Relaxed structures from a DFT study of interstitial F in amorphous In-Ga-Zn oxide (In:Ga:Zn = 5:1:6)

They can include metastable forms and reference structures, such as a clean host or a free molecule. Learned potentials proposed many of the starting structures, and made any amorphous part.

A periodic cell (FGa6In30O90Zn36, charge -1), relaxed in r2SCAN:
163
Lattice="12.7773 0 0 0 12.7773 0 0 0 12.7773" pbc="T T T"
In 1.867 4.697 0.04
O 12.475 4.028 0.124
Zn 5.084 8.706 0.073
O 0.98 6.597 0.167
O 11.603 8.44 0.211
O 7.641 0.109 0.295
Zn 4.267 12.019 0.366
In 0.938 8.662 0.594
O 4.292 4.06 0.718
Zn 9.062 11.524 0.695
In 8.412 5.096 0.822
O 7.801 7.014 0.793
Zn 5.138 2.368 1.063
O 9.12 9.667 1.075
O 2.602 12.601 1.333
O 10.242 1.744 1.457
O 10.468 5.498 1.504
Zn 11.788 12.739 1.465
O 6.915 2.34 1.656
O 12.677 10.772 1.742
In 2.044 1.904 1.797
In 11.457 3.36 1.861
O 5.609 8.801 1.936
O 5.415 11.966 2.014
Zn 6.86 0.446 2.093
O 2.052 4.182 2.122
In 10.985 9.543 2.084
O 4.537 6.354 2.231
O 0.032 1.58 2.251
O 10.175 11.897 2.32
Ga 3.86 4.696 2.444
O 1.975 8.783 2.386
In 6.511 6.96 2.453
Zn 3.809 8.206 2.591
O 3.951 1.851 2.734
O 7.445 4.988 2.683
O 12.235 7.64 2.761
Zn 5.999 10.346 3.072
Zn 1.199 10.569 3.15
Ga 11.209 6.171 3.152
Zn 9.794 1.166 3.323
Zn 7.442 3.082 3.312
In 3.696 12.371 3.299
O 12.036 4.54 3.461
O 8.002 0.364 3.653
O 4.099 10.322 3.739
O 9.334 3.127 3.912
Zn 1.101 4.162 3.87
Zn 9.093 11.331 3.945
In 1.165 7.568 4.146
O 1.595 12.272 4.134
Zn 0.145 0.966 4.163
O 4.096 4.226 4.191
O 10.42 9.609 4.204
O 7.508 10.135 4.27
Zn 8.348 5.412 4.361
O 9.918 6.546 4.396
O 7.276 7.193 4.373
O 1.455 2.387 4.51
O 3.375 7.505 4.45
Zn 8.832 8.442 4.465
Ga 4.553 2.416 4.572
O 4.904 0.483 4.81
O 11.107 0.984 4.848
O 6.388 2.701 4.932
O 0.991 9.639 4.925
O 1.594 5.599 5.045
In 7.151 0.664 5.543
In 3.74 9.278 5.49
O 12.328 7.193 5.596
In 3.616 5.711 5.724
In 11.855 9.241 5.791
In 9.923 3.156 5.874
O 8.896 11.88 5.897
Ga 1.989 2.294 6.249
Zn 10.67 6.332 6.235
In 1.354 11.519 6.196
O 3.808 2.447 6.33
O 8.43 4.84 6.279
O 5.632 5.565 6.46
In 6.901 7.16 6.474
O 8.626 8.443 6.493
In 7.473 10.327 6.49
O 3.296 10.988 6.522
Zn 4.347 12.58 6.529
Zn 6.765 3.715 6.638
Zn 0.369 5.359 6.554
O 11.333 4.481 6.735
O 5.619 8.88 6.652
O 12.049 11.249 6.709
In 10.585 12.721 6.691
O 8.08 2.031 6.888
O 6.304 12.036 6.918
O 1.416 0.706 6.988
O 2.815 7.972 7.016
O 1.092 3.511 7.298
O 10.639 1.92 7.478
O 3.32 5.041 7.713
O 12.647 8.867 7.75
Zn 8.876 5.333 8.183
O 10.322 6.722 8.152
Ga 1.348 7.898 8.194
Zn 4.435 2.433 8.266
In 12.223 2.825 8.327
O 4.239 0.463 8.389
Zn 5.078 5.316 8.426
O 0.71 6.159 8.387
In 4.323 8.562 8.359
O 5.988 3.578 8.558
O 7.523 6.762 8.634
O 7.993 10.075 8.554
In 9.018 8.265 8.723
Zn 12.586 10.517 8.679
In 8.844 1.767 8.841
O 1.582 11.195 8.796
Zn 5.637 11.954 8.762
O 9.782 12.674 8.88
In 2.091 0.45 9.025
In 1.982 4.433 9.161
O 8.891 3.822 9.326
O 4.636 10.337 9.341
Zn 11.812 6.266 9.417
O 4.85 6.917 9.486
O 0.117 1.173 9.621
O 2.901 2.467 9.569
O 2.452 8.444 9.653
O 0.009 3.948 9.976
O 11.339 10.746 10.075
In 8.95 11.097 10.076
Zn 7.082 3.733 10.327
Zn 6.568 6.92 10.447
F 12.476 7.908 10.386
O 6.8 11.865 10.398
In 2.751 10.47 10.499
In 11.394 -0.001 10.574
O 7.566 1.791 10.661
O 9.353 8.995 10.742
Zn 3.152 7.018 10.75
Zn 5.91 10.166 10.82
Zn 10.157 4.052 10.854
O 10.656 2.093 10.956
O 2.756 5.135 10.982
O 10.712 5.852 10.971
O 2.585 12.593 11.064
Zn 3.32 1.66 11.331
Zn 11.273 9.213 11.255
O 6.525 5.207 11.39
In 0.032 2.402 11.524
O 6.648 8.57 11.501
Ga 6.592 0.495 11.573
O 9.684 12.249 11.727
O 1.365 10.156 12.035
O 4.394 10.422 12.102
O 4.969 1.055 12.273
O 8.909 3.679 12.322
O 12.518 0.356 12.401
Zn 4.918 5.511 12.387
O 4.031 7.201 12.418
In 9.126 1.618 12.463
O 1.974 2.504 12.5
Zn 8.368 8.53 12.493
Zn 1.337 12.004 12.648
In 11.732 6.241 12.7

A periodic cell (FGa6In30O90Zn36, charge -1), relaxed in HSE06:
163
Lattice="12.7773 0 0 0 12.7773 0 0 0 12.7773" pbc="T T T"
In 1.856 4.692 0.033
O 12.494 4.02 0.104
Zn 5.087 8.681 0.072
O 0.979 6.591 0.171
O 11.619 8.439 0.21
O 7.669 0.146 0.294
Zn 4.29 12.016 0.366
In 0.941 8.65 0.598
O 4.304 4.051 0.729
Zn 9.081 11.524 0.685
O 7.787 6.97 0.783
In 8.472 5.082 0.879
Zn 5.147 2.357 1.063
O 9.146 9.66 1.061
O 2.623 12.596 1.333
O 10.236 1.808 1.48
O 10.5 5.513 1.485
Zn 11.81 12.708 1.475
O 6.898 2.334 1.707
In 2.063 1.89 1.773
In 11.528 3.349 1.839
O 12.662 10.763 1.761
O 5.602 8.772 1.944
O 5.433 11.959 2.017
Zn 6.883 0.44 2.107
O 2.055 4.169 2.103
In 10.99 9.532 2.09
O 0.061 1.574 2.227
O 4.542 6.333 2.29
O 10.17 11.914 2.303
Ga 3.856 4.677 2.444
In 6.509 6.935 2.445
O 1.971 8.766 2.384
Zn 3.805 8.18 2.616
O 3.939 1.845 2.736
O 7.477 4.983 2.704
O 12.233 7.641 2.77
Ga 11.216 6.167 3.148
Zn 5.995 10.323 3.072
Zn 1.217 10.558 3.136
Zn 9.808 1.191 3.344
Zn 7.448 3.078 3.349
In 3.718 12.367 3.292
O 12.048 4.539 3.429
O 8.012 0.373 3.678
O 4.1 10.322 3.752
Zn 1.113 4.161 3.864
O 9.322 3.107 3.991
Zn 9.11 11.348 3.952
Zn 0.165 0.961 4.14
O 1.621 12.268 4.112
O 4.065 4.207 4.196
In 1.149 7.577 4.156
O 10.431 9.614 4.205
O 7.517 10.149 4.273
Zn 8.343 5.445 4.388
O 9.925 6.553 4.384
O 7.266 7.204 4.361
O 1.437 2.391 4.526
O 3.341 7.517 4.479
Zn 8.824 8.46 4.469
Ga 4.539 2.402 4.577
O 4.903 0.479 4.802
O 11.143 0.887 4.814
O 0.986 9.65 4.917
O 6.366 2.695 4.959
O 1.573 5.606 5.043
In 3.722 9.291 5.5
In 7.162 0.677 5.554
O 12.325 7.226 5.597
In 3.592 5.705 5.709
In 11.871 9.263 5.791
In 9.874 3.21 5.938
O 8.906 11.891 5.912
Zn 10.675 6.361 6.231
In 1.346 11.543 6.151
Ga 1.97 2.285 6.256
O 3.785 2.414 6.326
O 8.393 4.857 6.298
O 5.596 5.609 6.444
In 6.86 7.196 6.458
O 8.581 8.456 6.488
In 7.479 10.35 6.478
O 3.266 11.003 6.51
Zn 4.349 12.576 6.525
Zn 6.737 3.728 6.64
Zn 0.361 5.347 6.567
O 11.305 4.518 6.731
O 5.592 8.905 6.654
O 12.066 11.259 6.708
In 10.603 12.728 6.667
O 8.088 2.033 6.902
O 6.311 12.048 6.91
O 1.407 0.697 7.003
O 2.798 8.01 7.032
O 1.065 3.497 7.298
O 10.661 1.923 7.452
O 3.288 5.027 7.692
O 12.643 8.877 7.75
O 10.291 6.763 8.149
Zn 8.856 5.363 8.194
Ga 1.339 7.909 8.206
Zn 4.415 2.421 8.256
In 12.249 2.759 8.345
O 4.242 0.451 8.393
Zn 5.044 5.326 8.402
O 0.704 6.166 8.393
In 4.3 8.578 8.36
O 5.96 3.583 8.526
O 8.024 10.113 8.53
O 7.502 6.793 8.616
In 8.982 8.287 8.711
Zn 12.599 10.526 8.68
In 8.857 1.765 8.836
Zn 5.641 11.943 8.762
O 1.595 11.186 8.851
O 9.806 12.697 8.883
In 2.105 0.424 9.029
In 1.97 4.424 9.156
O 8.903 3.819 9.307
Zn 11.788 6.305 9.392
O 4.639 10.329 9.352
O 4.824 6.931 9.458
O 0.121 1.136 9.635
O 2.889 2.452 9.559
O 2.444 8.443 9.668
O 0.031 3.895 9.965
O 11.344 10.76 10.079
In 8.972 11.112 10.058
Zn 7.073 3.717 10.284
Zn 6.537 6.927 10.427
F 12.465 7.921 10.385
O 6.813 11.864 10.404
In 2.759 10.458 10.519
O 7.582 1.788 10.634
In 11.394 12.774 10.595
O 9.34 9.009 10.721
Zn 3.155 7.009 10.754
Zn 5.912 10.175 10.835
Zn 10.134 4.051 10.864
O 10.675 2.096 10.994
O 2.73 5.125 10.977
O 10.744 5.834 10.968
O 2.607 12.587 11.069
Zn 3.331 1.651 11.323
O 6.464 5.191 11.294
Zn 11.251 9.215 11.253
In 0.048 2.386 11.52
O 6.647 8.567 11.499
Ga 6.624 0.503 11.567
O 9.68 12.252 11.715
O 1.402 10.144 12.071
O 4.402 10.409 12.111
O 4.996 1.053 12.261
O 8.865 3.688 12.324
Zn 4.906 5.465 12.345
O 12.526 0.349 12.404
O 4.043 7.167 12.421
In 9.149 1.638 12.482
O 1.982 2.498 12.495
Zn 8.357 8.514 12.501
Zn 1.359 12.007 12.635
In 11.745 6.252 12.684
